Relaxed structures: CsRb2MnO4

In CsRb2MnO4, every Mn atom was replaced by Tc or Re. Each began in the structure of CsRb2MnO4, and the atoms and the lattice relaxed within its symmetry.

CsRb2ReO4 (I-42m), relaxed in r2SCAN:
{"group": "I-42m", "cell": {"a": 6.633, "c": 7.941}, "sites": [["Cs", "2a", 0, 0, 0], ["O", "8i", 0.187, 0.187, 0.44], ["Rb", "4d", 0, 0.5, 0.25], ["Re", "2b", 0, 0, 0.5]]}
